Tetragonal ScTi2RuN from first principles

ScTi2RuN was modelled from ScTi2PtN (I4/mcm; itself a constructed crystal) by replacing Pt by Ru.

Our DFT code relaxed the cell in r2SCAN, with our DFT code's soft PAW datasets, plane waves to 500 eV, Gaussian smearing of 0.1 eV. A copy was also relaxed with PBEsol (our DFT code) and the machine-learned potential SevenNet-0.

Computing times, on virtual CPUs of a shared AMD EPYC server
Method | k-points | One run
r2SCAN (our DFT code) | 8×8×8 | 58 s on 1 CPU
PBEsol (our DFT code) | 8×8×8 | 41 s on 1 CPU
rSCAN (VASP) | 8×8×8 | not given
MS0 (VASP) | 8×8×8 | not given
SevenNet-0 | n/a | under 1 s on 1 CPU
PBEsol+DMFT (w2dynamics) | 8×8×8 | not given
One run is the wall time to compute the 10-atom cell from scratch, at fixed geometry with those k-points, plus any analysis of its bands, orbitals and charges, which differs between methods. DMFT's k-points and times are for primitive cells, which can have fewer atoms, and one run covers its bands and all the iterations of its loop.

A machine-learned potential finds that this structure, once disturbed, distorts and gains at least 7 meV per atom. The density of states is a broadened average over interpolated bands, and can be 20% or more from the value at the Fermi level itself.

Formation energy (eV/atom): r2SCAN gives −1.063, PBEsol gives −1.010, SevenNet-0 gives −0.995
Volume per atom (Å³): r2SCAN gives 14.25, PBEsol gives 13.92, SevenNet-0 gives 14.75
Density of states at E_F (states/eV per atom): r2SCAN gives 0.89, PBEsol gives 0.94
Highest phonon at Γ (cm⁻¹): PBEsol gives 590, SevenNet-0 gives 495

It has no band gap in r2SCAN. Dynamical mean-field theory (PBEsol+DMFT in w2dynamics; U = 4.8 eV and J = 0.62 eV on Ru d; U = 4.6 eV and J = 0.57 eV on Ti d; a static U of 6 eV on N p) describes the paramagnet at 600 K. Such results depend on U and J, and some true Mott insulators stay metals. The paramagnet is a Fermi liquid. It has a mass enhancement of 1.2 and no large unscreened d moment.

At 0 K, PBEsol finds it unstable, with imaginary vibration at the zone centre (down to 43i cm⁻¹).

{"space_group": "I4/mcm (No. 140)", "abc_angstrom": [5.649, 5.649, 8.934], "angles": [90, 90, 90], "sites": [["N", "4c", 0, 0, 0], ["Sc", "4a", 0, 0, 0.25], ["Ti", "8h", 0.3151, 0.1849, 0], ["Ru", "4b", 0, 0.5, 0.25]]}